Relaxed structures from a DFT study of these cases:
- an O vacancy with added 2 H near the interface of amorphous Al2O3 on amorphous InGaZnO4
- an O vacancy near the interface of amorphous Al2O3 on amorphous InGaZnO4

They can include metastable forms and reference structures, such as a clean host or a free molecule. Learned potentials proposed many of the starting structures, and made any amorphous part.

A periodic cell (Al52Ga20H2In20O157Zn20, charge +4), relaxed in r2SCAN:
271
Lattice="11 0 0 0 11 0 0 0 25.6374" pbc="T T T"
O 0.232 9.93 0.209
Ga 8.317 3.698 0.288
O 7.532 9.493 0.271
O 5.534 7.173 0.379
In 2.546 3.981 0.466
Zn 6.904 0.266 0.726
Zn 3.529 0.565 0.667
Ga 5.666 5.341 0.989
O 8.881 5.324 1.011
In 9.387 9.11 1.038
In 10.887 6.157 1.128
In 3.519 7.522 1.089
O 1.366 7.741 1.123
O 5.91 3.326 1.161
O 3.816 5.392 1.345
O 3.118 2.237 1.64
O 9.133 2.661 1.621
O 0.423 0.982 1.731
Zn 0.028 2.924 1.655
O 3.265 9.903 1.674
Zn 1.393 9.68 1.813
O 0.896 4.553 2.166
O 5.759 0.338 2.406
O 8.699 10.655 2.423
Ga 5.726 2.187 2.526
O 9.582 7.543 2.502
O 6.356 5.71 2.78
Zn 8.373 5.831 2.86
Ga 10.273 0.381 3.005
O 4.297 7.776 3.079
Ga 2.837 2.104 3.423
O 0.275 9.766 3.44
Zn 8.816 2.972 3.483
In 4.204 9.966 3.527
O 0.992 6.787 3.747
O 7.107 2.188 3.774
O 4.574 2.799 3.861
Zn 4.956 4.806 3.864
Ga 1.309 4.951 3.954
Ga 10.626 8.013 3.958
In 7.296 10.972 4.096
O 9.309 4.654 4.218
Zn 2.817 7.208 4.199
O 1.591 3.089 4.272
In 5.994 7.41 4.332
O 2.881 0.523 4.399
O 10.045 1.523 4.431
O 3.192 5.292 4.549
O 5.903 9.492 4.598
O 7.889 7.031 5.016
Zn 1.422 10.195 4.965
O 2.873 8.931 5.078
Ga 5.851 2.574 5.392
O 6.195 4.397 5.451
O 8.639 10.07 5.463
Zn 0.142 2.963 5.569
O 10.618 8.214 5.768
O 6.729 1.057 5.939
O 0.855 4.935 5.921
In 8.223 5.114 5.914
O 5.095 6.944 6.239
In 9.668 0.589 6.364
Zn 2.933 1.023 6.437
In 2.838 4.16 6.352
O 4.285 2.471 6.511
In 8.618 8.296 6.609
O 0.662 10.801 6.632
Zn 0.272 6.596 6.661
In 3.813 8.414 6.853
O 1.625 2.473 6.999
O 9.778 2.657 6.988
O 4.171 10.586 7.215
O 9.382 6.38 7.338
Zn 5.64 5.508 7.495
O 1.716 7.764 7.583
In 6.391 10.916 7.601
O 7.409 4.521 7.805
Ga 0.773 9.373 7.784
O 4.001 4.573 8.041
O 7.076 8.938 7.97
O 8.456 0.492 8.114
Ga 4.503 2.797 8.427
In 8.108 2.627 8.457
O 6.12 1.885 8.601
In 0.316 2.969 8.562
O 10.161 9.14 8.693
O 4.093 8.484 8.944
Zn 8.6 5.58 8.977
Ga 3.778 10.49 9.048
O 1.935 9.994 9.174
O 3.393 1.448 9.323
O 9.576 3.857 9.532
O 6.015 6.164 9.531
Zn 2.371 7.709 9.531
In 6.078 8.231 9.653
O 10.81 1.33 9.796
O 1.689 3.7 9.945
O 5.5 10.496 9.904
In 9.279 10.943 9.944
Zn 1.482 0.551 10.129
Ga 10.204 7.992 10.168
O 4.828 3.419 10.391
O 8.827 6.832 10.393
O 0.777 7.125 10.524
Zn 6.098 1.582 10.598
O 8.059 1.592 10.61
Ga 4.916 5.25 10.687
O 3.325 6.362 10.77
Ga 3.077 2.738 10.897
In 1.446 5.248 11.324
O 9.724 9.447 11.341
In 9.492 2.931 11.447
O 2.256 1.26 11.721
O 3.104 9.272 11.687
Zn 4.793 10.284 11.771
O 5.668 8.399 11.876
Zn 9.088 5.921 12.089
Ga 3.955 7.523 12.092
O 2.955 4.018 12.244
O 5.161 1.094 12.278
O 8.026 4.31 12.294
O 10.693 4.592 12.357
O 5.216 5.92 12.528
O 10.292 1.341 12.649
Ga 1.127 1.324 13.115
O 8.321 7.534 13.115
Ga 9.535 8.961 13.113
Ga 1.927 9.187 13.095
Ga 6.519 7.152 13.18
O 0.282 8.269 13.425
O 2.88 7.604 13.624
Zn 3.577 4.877 13.741
Ga 5.96 1.335 13.85
O 7.531 2.199 13.983
Al 7.864 3.971 13.982
O 1.574 10.727 14.036
O 1.533 5.364 14.098
Al 0.052 4.317 14.19
O 6.365 10.485 14.248
O 0.947 2.674 14.293
H 7.327 10.337 14.416
Al 0.67 6.893 14.488
O 9.283 10.189 14.494
In 9.488 1.365 14.585
O 9.445 3.588 14.733
O 10.126 6.074 14.72
O 7.189 5.521 14.752
O 5.688 7.731 14.781
O 3.547 9.436 15.222
Al 5.312 9.404 15.19
O 4.024 5.872 15.361
O 5.337 1.914 15.517
Al 3.346 7.574 15.455
Al 8.667 6.292 15.742
O 2.962 3.578 15.81
Al 2.092 10.454 15.822
O 1.696 7.045 15.907
H 6.215 1.945 16.012
Al 5.756 5.995 15.967
Al 1.359 2.555 16.09
Al 2.159 5.206 16.054
O 0.516 4.262 16.184
O 8.798 8.017 16.203
Al 9.712 9.572 16.205
O 2.297 1.089 16.344
O 10.502 1.834 16.391
O 0.489 9.738 16.415
Al 4.414 3.053 16.633
Al 9.879 3.559 16.648
O 5.681 4.346 16.815
O 8.653 4.875 16.845
O 5.731 9.497 16.848
O 8.259 10.344 16.917
O 7.568 2.317 17.043
O 6.788 6.822 17.185
Al 7.342 8.71 17.199
O 3.892 7.645 17.285
Al 7.256 3.962 17.586
O 2.798 10.118 17.656
O 2.558 5.267 17.82
Al 7.822 0.797 17.889
Al 4.322 9.245 17.926
O 4.199 2.11 18.078
O 1.412 2.646 18.088
Al 2.593 1.064 18.235
Al 0.999 9.536 18.203
O 9.882 3.338 18.441
Al 2.824 6.876 18.484
O 1.383 7.854 18.602
O 6.33 0.367 18.712
Al 1.373 4.327 18.744
O 10.242 9.062 18.692
O 0.904 0.252 18.806
Al 10.778 1.797 18.765
O 9.292 0.768 18.875
O 0.108 5.531 18.882
O 7.172 8.604 18.935
Al 7.252 6.771 19.037
O 7.446 4.631 19.206
O 8.993 6.648 19.177
Al 10.704 7.307 19.249
Al 9.425 4.879 19.312
Al 5.066 1.429 19.56
O 4.652 9.265 19.663
Al 9.423 10.229 19.765
O 3.347 0.75 19.917
Al 6.388 9.926 19.989
O 3.539 6.692 20.085
O 6.039 6.351 20.262
O 5.994 2.759 20.439
O 1.988 4.214 20.412
O 0.432 1.939 20.48
Al 0.955 0.193 20.732
Al 6.181 4.577 20.727
O 1.951 9.687 20.72
O 7.978 10.365 20.702
O 5.578 0.331 21.021
O 9.768 4.63 21.015
O 0.069 7.367 20.988
Al 3.695 10.249 21.02
Al 5.002 7.567 21.117
O 10.444 10.359 21.134
Al 2.998 5.457 21.201
Al 1.305 2.99 21.531
O 6.299 8.772 21.553
O 4.433 4.518 21.681
Al 1.591 8.163 21.745
Al 6.633 1.651 21.789
Al 0.054 5.75 21.892
O 3.599 8.503 21.966
O 7.168 4.863 22.249
O 1.852 6.331 22.209
O 8.242 2.361 22.25
Al 7.633 9.667 22.278
O 1.016 0.449 22.53
O 2.69 2.423 22.504
Al 8.82 4.171 22.454
O 0.517 4.032 22.671
O 3.841 10.934 22.806
Al 4.155 3.283 22.908
Al 10.616 10.245 22.913
O 5.076 6.757 22.98
O 5.58 2.256 23.143
O 9.756 5.925 23.125
O 9.095 9.08 23.067
O 7.125 0.182 23.167
Al 2.459 0.844 23.333
O 0.767 8.847 23.263
Al 6.485 5.849 23.569
Al 4.13 8.148 23.608
Al 5.367 0.031 23.735
Al 8.584 1.595 23.835
Al 9.244 7.443 23.792
O 9.992 0.548 24.186
O 9.307 3.536 24.198
O 7.514 7.206 24.15
O 5.382 9.278 24.233
Al 0.074 3.955 24.344
O 4.043 3.501 24.66
O 2.84 8.087 24.763
O 6.516 4.665 24.938
O 2.118 0.536 24.987
Al 5.718 2.738 25.028
Al 1.032 8.4 25.002
O 7.493 2.021 25.206
O 0.971 5.191 25.203
O 10.243 7.664 25.242
Al 6.533 8.301 25.159
O 5.203 0.889 25.307
O 0.608 2.613 25.355
Al 0.414 0.778 25.495

A periodic cell (Al52Ga20H2In20O157Zn20, charge +4), relaxed in r2SCAN:
271
Lattice="11 0 0 0 11 0 0 0 25.6374" pbc="T T T"
O 7.545 9.507 0.224
O 0.265 9.934 0.222
Ga 8.285 3.771 0.326
In 2.566 3.978 0.503
O 5.651 7.189 0.617
Zn 6.971 0.294 0.717
Zn 3.55 0.562 0.706
In 9.388 9.115 1.032
Ga 5.68 5.321 1.075
O 8.937 5.354 1.083
In 3.557 7.521 1.108
O 5.842 3.28 1.165
In 10.923 6.165 1.18
O 1.384 7.741 1.163
O 3.827 5.395 1.367
O 9.1 2.684 1.614
O 0.416 0.995 1.743
O 3.101 2.219 1.67
Zn 10.998 2.93 1.65
O 3.28 9.894 1.695
Zn 1.407 9.66 1.842
O 0.919 4.521 2.184
O 5.778 0.315 2.386
O 8.71 10.667 2.405
Ga 5.719 2.159 2.544
O 9.58 7.577 2.523
O 6.372 5.626 2.862
Zn 8.402 5.851 2.927
Ga 10.285 0.369 3.023
O 4.282 7.752 3.116
Ga 2.826 2.078 3.454
Zn 8.807 2.955 3.491
O 0.285 9.765 3.46
In 4.209 9.939 3.555
O 0.962 6.754 3.748
O 7.103 2.172 3.786
O 4.568 2.763 3.886
Zn 4.944 4.769 3.934
Ga 1.292 4.919 3.981
Ga 10.626 8.015 3.98
In 7.308 10.949 4.086
Zn 2.791 7.177 4.2
O 1.59 3.06 4.322
O 9.335 4.615 4.254
In 5.999 7.377 4.329
O 2.883 0.493 4.422
O 10.038 1.506 4.447
O 3.174 5.267 4.575
O 5.927 9.459 4.588
O 7.904 6.98 5.002
Zn 1.43 10.174 4.989
O 2.86 8.892 5.096
Ga 5.83 2.526 5.413
O 8.662 10.044 5.448
O 6.184 4.348 5.509
Zn 0.119 2.951 5.603
O 10.624 8.19 5.791
O 6.702 1.001 5.923
O 0.836 4.913 5.94
In 8.234 5.066 5.941
O 5.104 6.907 6.23
In 9.681 0.558 6.383
In 2.813 4.125 6.373
Zn 2.897 0.99 6.484
O 4.256 2.431 6.526
In 8.617 8.265 6.602
Zn 0.253 6.564 6.69
O 0.676 10.768 6.659
In 3.799 8.349 6.861
O 9.763 2.634 7.012
O 1.602 2.463 7.052
O 4.157 10.53 7.215
Zn 5.644 5.441 7.45
O 9.363 6.35 7.359
O 1.706 7.706 7.606
In 6.378 10.863 7.581
O 7.411 4.477 7.825
Ga 0.774 9.329 7.808
O 7.063 8.887 7.939
O 3.998 4.549 8.047
O 8.44 0.434 8.108
Ga 4.488 2.764 8.436
In 8.109 2.579 8.465
O 6.109 1.846 8.569
In 0.303 2.981 8.622
O 10.167 9.065 8.711
Zn 8.565 5.554 9.006
O 4.079 8.408 8.95
Ga 3.769 10.418 9.045
O 1.937 9.944 9.185
O 3.396 1.405 9.326
O 6.054 6.139 9.523
Zn 2.36 7.598 9.54
O 9.539 3.82 9.578
In 6.075 8.201 9.637
O 10.832 1.246 9.694
O 5.505 10.423 9.874
In 9.3 10.903 9.935
O 1.662 3.686 10.041
Zn 1.517 0.554 10.084
Ga 10.223 7.925 10.199
O 4.819 3.404 10.38
O 8.835 6.776 10.438
Zn 6.101 1.483 10.522
O 8.055 1.549 10.584
Ga 4.932 5.228 10.643
O 0.794 7.066 10.607
O 3.336 6.288 10.788
Ga 3.087 2.721 10.928
O 9.718 9.406 11.331
In 9.375 2.933 11.506
In 1.454 5.189 11.517
O 2.266 1.22 11.714
O 3.105 9.223 11.661
Zn 4.774 10.252 11.761
O 5.653 8.382 11.893
Zn 9.02 5.867 12.148
Ga 3.949 7.469 12.086
O 5.147 1.071 12.159
O 2.969 3.935 12.335
O 7.914 4.275 12.407
O 10.596 4.543 12.418
O 5.261 5.891 12.526
O 10.274 1.314 12.575
Ga 1.883 9.134 13.022
Ga 1.098 1.314 13.061
O 8.302 7.524 13.136
Ga 9.51 8.949 13.096
Ga 6.51 7.167 13.184
O 0.251 8.233 13.408
O 2.84 7.554 13.581
Ga 5.87 1.589 13.704
Zn 4.055 4.564 13.707
O 7.592 2.061 13.982
O 1.528 10.683 13.965
Al 7.709 3.892 14.097
O 1.441 5.308 14.089
O 0.801 2.588 14.318
Al 10.937 4.302 14.264
O 9.315 10.197 14.448
O 6.087 10.765 14.421
Al 0.638 6.858 14.464
In 9.547 1.361 14.55
O 5.242 3.068 14.604
H 7.042 10.702 14.617
O 9.331 3.582 14.844
O 10.09 6.071 14.752
O 5.677 7.785 14.79
O 7.192 5.539 14.866
O 3.473 9.378 15.2
Al 5.221 9.44 15.202
O 4.071 5.812 15.311
Al 3.33 7.493 15.372
Al 2.026 10.398 15.72
O 2.883 3.53 15.822
Al 8.676 6.301 15.792
O 1.685 7.009 15.874
Al 2.089 5.141 15.952
Al 5.76 6.096 16.006
Al 1.324 2.512 16.096
Al 9.671 9.594 16.12
O 0.443 4.192 16.207
O 8.761 8.053 16.205
O 2.282 1.019 16.277
Al 4.55 3.304 16.251
O 0.439 9.728 16.372
O 10.483 1.764 16.458
Al 9.741 3.456 16.72
O 5.705 4.486 16.922
O 5.667 9.537 16.869
O 8.259 10.418 16.867
O 8.73 4.981 17.017
H 5.245 1.256 17.227
O 7.916 2.531 17.163
O 6.77 6.914 17.249
O 3.868 7.587 17.225
Al 7.322 8.772 17.19
O 4.724 2.018 17.533
O 2.749 10.077 17.619
Al 7.266 4.098 17.654
O 2.422 5.217 17.742
Al 7.976 0.896 17.85
Al 4.243 9.177 17.89
Al 2.471 0.927 18.129
O 1.502 2.55 18.06
Al 0.92 9.532 18.129
Al 2.693 6.825 18.35
O 10.184 3.434 18.524
Al 1.146 4.298 18.628
O 1.359 7.917 18.595
O 6.464 0.463 18.65
O 10.204 9.103 18.703
O 0.909 0.194 18.839
Al 10.859 1.776 18.791
O 0.067 5.686 18.848
O 9.35 0.804 18.935
O 7.188 8.699 18.932
Al 7.25 6.862 19.086
O 7.474 4.708 19.283
Al 9.433 4.992 19.307
O 8.965 6.76 19.328
Al 10.687 7.393 19.302
Al 5.241 1.517 19.484
O 3.53 0.905 19.593
O 4.645 9.282 19.63
Al 9.423 10.252 19.812
O 3.476 6.719 19.929
Al 6.431 9.983 19.964
O 1.887 4.246 20.315
O 5.985 6.429 20.257
O 6.047 2.805 20.433
O 0.503 1.899 20.498
O 7.978 10.409 20.747
Al 0.938 0.174 20.818
Al 6.169 4.652 20.771
Al 4.869 7.743 20.806
O 2.127 9.839 20.821
O 5.542 0.377 20.913
Al 3.811 10.514 20.932
O 9.805 4.667 20.999
O 0.132 7.443 21.017
Al 2.96 5.476 21.061
O 10.468 10.303 21.171
Al 1.327 3.033 21.505
O 6.232 8.799 21.507
O 4.402 4.567 21.585
Al 1.678 8.18 21.794
Al 6.631 1.66 21.882
Al 0.086 5.78 21.883
O 3.606 8.276 22.003
O 1.865 6.287 22.174
O 8.273 2.36 22.294
O 7.193 4.894 22.275
Al 7.576 9.653 22.295
Al 8.858 4.21 22.439
O 2.733 2.441 22.452
O 0.995 0.472 22.599
O 0.515 4.02 22.676
O 3.87 10.958 22.756
Al 4.152 3.399 22.912
Al 10.606 10.238 22.97
O 6.94 0.14 23.098
O 5.62 2.446 23.131
O 9.78 5.942 23.116
O 9.065 9.094 23.082
Al 2.481 0.874 23.335
O 0.788 8.852 23.288
O 5.023 6.466 23.48
Al 4.131 7.923 23.644
Al 6.566 5.783 23.695
Al 9.267 7.454 23.808
Al 5.311 10.855 23.808
Al 8.723 1.762 23.921
O 9.999 0.56 24.233
O 9.335 3.564 24.222
O 7.558 7.186 24.204
O 5.339 9.139 24.262
Al 0.116 3.974 24.361
O 4.039 3.514 24.675
O 2.834 8.056 24.795
O 2.164 0.552 24.992
Al 5.711 2.698 25.02
Al 1.05 8.393 25.033
O 6.673 4.624 25.068
O 7.502 1.995 25.209
O 0.994 5.204 25.231
Al 6.539 8.245 25.218
O 5.186 0.861 25.269
O 10.27 7.671 25.253
O 0.623 2.615 25.36
Al 0.457 0.778 25.518

A periodic cell (Al52Ga20H2In20O157Zn20, charge +4), relaxed in r2SCAN:
271
Lattice="11 0 0 0 11 0 0 0 25.6374" pbc="T T T"
O 7.517 9.48 0.25
O 0.258 9.928 0.236
Ga 8.282 3.702 0.346
In 2.554 3.963 0.516
Zn 6.882 0.27 0.636
O 5.599 7.179 0.594
Zn 3.532 0.547 0.692
Ga 5.687 5.309 1.04
O 8.931 5.32 1.014
In 9.382 9.084 1.006
In 10.908 6.15 1.134
In 3.524 7.479 1.143
O 5.886 3.259 1.18
O 1.37 7.725 1.165
O 3.843 5.338 1.46
O 3.181 2.207 1.709
O 9.088 2.67 1.696
Zn 10.992 2.96 1.746
O 3.24 9.896 1.694
O 0.422 1.004 1.759
Zn 1.377 9.62 1.863
O 0.926 4.596 2.182
O 5.734 0.297 2.321
Ga 5.587 2.135 2.538
O 9.593 7.538 2.498
O 8.749 10.568 2.459
O 6.359 5.683 2.806
Zn 8.372 5.807 2.834
Ga 10.306 0.356 3.025
O 4.217 7.756 3.152
Ga 2.785 2.123 3.49
O 0.296 9.763 3.498
Zn 8.702 2.904 3.573
In 4.121 9.962 3.554
O 6.979 2.052 3.831
Zn 4.795 4.84 3.809
O 1.002 6.799 3.84
O 4.521 2.812 3.921
Ga 1.278 4.949 4.028
Ga 10.616 7.994 3.977
In 7.296 10.918 3.957
O 1.376 3.036 4.132
O 9.235 4.628 4.195
In 5.997 7.429 4.252
Zn 2.823 7.178 4.407
O 2.873 0.561 4.494
O 9.931 1.432 4.458
O 5.855 9.56 4.588
O 3.102 5.23 4.714
O 7.862 7.113 5.026
O 2.847 8.986 5.141
Zn 1.389 10.244 5.063
O 6.163 4.539 5.327
Ga 5.842 2.718 5.434
Zn 0.177 2.878 5.584
O 10.467 8.244 5.767
O 8.198 10.239 5.784
In 8.273 5.201 5.913
O 0.749 4.959 5.976
O 5.004 7.056 6.109
O 7.087 1.679 6.322
In 9.588 0.637 6.438
Zn 3.036 1.157 6.497
O 4.346 2.607 6.638
In 2.639 4.307 6.746
In 8.536 8.31 6.684
O 0.509 10.787 6.662
Zn 0.194 6.663 6.769
O 9.729 2.781 6.89
In 3.9 8.586 6.875
O 1.593 2.454 7.044
Zn 5.556 5.474 7.072
O 4.343 10.713 7.28
O 9.294 6.423 7.436
In 6.58 10.965 7.427
O 1.689 7.843 7.604
O 7.255 4.654 7.7
Ga 0.819 9.479 7.925
O 7.021 8.996 8.045
In 7.909 2.698 8.141
O 4.118 4.73 8.125
O 8.558 0.574 8.311
In 0.026 3.231 8.503
Ga 4.62 2.926 8.563
O 6.118 1.789 8.745
O 4.078 8.543 8.948
O 10.249 9.168 8.856
O 1.33 4.629 9.117
Zn 8.285 5.658 9.111
O 2.003 10.323 9.098
Ga 3.852 10.57 9.129
Zn 2.443 7.503 9.423
O 3.495 1.629 9.457
O 9.133 3.754 9.536
O 6.359 6.327 9.781
In 6.038 8.366 9.779
Zn 1.614 1.016 9.925
O 10.832 1.606 9.866
In 9.48 10.975 10.094
O 5.401 10.464 10.194
Ga 10.338 7.949 10.294
O 5.031 3.566 10.388
O 9.163 6.612 10.528
Zn 6.301 1.265 10.572
Ga 5.094 5.351 10.67
O 3.463 6.345 10.698
O 0.989 7.263 10.722
In 1.412 5.164 11.101
O 8.095 1.186 11.173
Ga 3.688 2.49 11.292
In 9.417 2.888 11.444
O 9.765 9.38 11.424
O 2.35 1.213 11.723
O 3.089 9.255 11.739
O 5.637 8.369 11.985
O 5.056 1.456 12.129
O 2.865 3.947 12.078
Ga 3.917 7.53 12.059
Zn 4.69 10.351 12.098
O 10.716 4.417 12.324
Zn 9.044 5.772 12.251
O 7.952 4.16 12.488
O 10.355 1.25 12.569
H 7.901 1.319 12.62
O 5.198 5.866 12.581
Ga 1.151 1.23 13.032
Ga 1.797 9.039 13.004
Ga 6.47 7.131 13.223
O 8.277 7.452 13.181
Ga 9.489 8.866 13.155
O 0.225 8.115 13.445
Zn 3.568 4.938 13.548
O 7.698 1.606 13.616
O 2.796 7.433 13.573
Ga 5.858 1.425 13.777
O 1.516 10.606 13.961
O 5.457 10.67 14
O 1.531 5.154 14.117
Al 7.548 3.795 14.154
Al 10.971 4.161 14.2
O 0.831 2.479 14.329
Al 0.701 6.719 14.415
O 9.454 10.108 14.499
In 9.661 1.218 14.561
O 10.129 5.897 14.637
O 5.817 2.99 14.764
O 9.249 3.392 14.824
O 5.636 7.738 14.828
O 7.19 5.523 14.868
Al 5.142 9.427 15.128
O 4.048 5.756 15.326
O 3.387 9.242 15.258
Al 3.298 7.43 15.41
Al 8.721 6.224 15.702
Al 2.013 10.325 15.706
O 2.997 3.437 15.76
O 1.662 6.888 15.885
Al 2.124 5.039 15.983
Al 5.76 6.11 16.006
Al 1.376 2.437 16.097
Al 4.685 3.304 16.203
O 0.468 4.095 16.174
O 8.798 7.96 16.182
Al 9.714 9.498 16.164
O 2.316 0.939 16.275
O 0.476 9.655 16.407
O 10.524 1.688 16.503
Al 9.748 3.377 16.699
O 5.663 9.553 16.792
O 8.298 10.346 16.879
O 5.731 4.516 16.953
O 8.76 4.932 16.965
Al 7.314 8.744 17.139
H 5.292 1.234 17.203
O 7.937 2.486 17.162
O 3.884 7.523 17.245
O 6.751 6.923 17.261
O 4.809 2.019 17.509
Al 7.298 4.074 17.637
O 2.771 10.028 17.669
Al 7.999 0.839 17.834
O 2.44 5.136 17.76
Al 4.273 9.136 17.861
O 1.542 2.501 18.045
Al 2.489 0.867 18.124
Al 0.969 9.478 18.152
Al 2.711 6.758 18.359
O 10.213 3.396 18.51
O 6.487 0.425 18.645
Al 1.146 4.236 18.644
O 1.382 7.854 18.611
Al 10.871 1.722 18.743
O 10.233 9.057 18.702
O 0.922 0.152 18.84
O 9.362 0.76 18.932
O 0.082 5.641 18.854
O 7.207 8.698 18.9
Al 7.265 6.865 19.063
O 7.509 4.662 19.272
Al 9.444 4.955 19.303
O 8.977 6.726 19.321
Al 10.702 7.348 19.299
Al 5.269 1.502 19.453
O 3.56 0.888 19.573
O 4.667 9.251 19.616
Al 9.432 10.205 19.799
O 3.494 6.674 19.939
Al 6.447 9.963 19.947
O 6.011 6.408 20.244
O 1.888 4.211 20.331
O 6.056 2.787 20.427
O 0.511 1.871 20.471
O 7.992 10.377 20.743
Al 0.937 0.149 20.8
Al 6.191 4.633 20.751
Al 4.878 7.715 20.797
O 2.138 9.819 20.814
O 5.558 0.36 20.904
Al 3.823 10.503 20.897
O 9.816 4.638 20.998
O 0.137 7.412 21.022
Al 2.966 5.44 21.071
O 10.476 10.266 21.165
Al 1.315 2.994 21.506
O 6.239 8.774 21.505
O 4.417 4.548 21.592
Al 1.686 8.154 21.786
Al 6.63 1.651 21.868
Al 0.092 5.748 21.881
O 3.607 8.239 22.001
O 1.868 6.253 22.181
O 8.275 2.34 22.29
O 7.205 4.874 22.267
Al 7.579 9.635 22.287
Al 8.869 4.184 22.436
O 2.731 2.428 22.462
O 0.987 0.464 22.583
O 0.5 3.974 22.684
O 3.861 10.94 22.731
Al 4.151 3.385 22.915
Al 10.613 10.222 22.96
O 6.947 0.125 23.098
O 5.62 2.432 23.13
O 9.782 5.913 23.118
O 9.065 9.078 23.088
Al 2.475 0.853 23.32
O 0.802 8.845 23.287
O 5.03 6.452 23.488
Al 4.126 7.902 23.645
Al 6.571 5.76 23.68
Al 9.263 7.43 23.794
Al 5.302 10.844 23.772
Al 8.722 1.737 23.909
O 10.007 0.549 24.238
O 9.335 3.528 24.232
O 7.558 7.162 24.215
O 5.332 9.133 24.248
Al 0.113 3.952 24.371
O 4.039 3.514 24.687
O 2.838 8.032 24.812
O 2.149 0.559 24.984
Al 5.714 2.704 25.013
Al 1.057 8.388 25.028
O 6.653 4.592 25.053
O 5.163 0.855 25.236
O 7.506 1.97 25.211
O 1.013 5.196 25.205
O 10.274 7.661 25.235
Al 6.517 8.224 25.204
O 0.618 2.625 25.42
Al 0.45 0.783 25.535
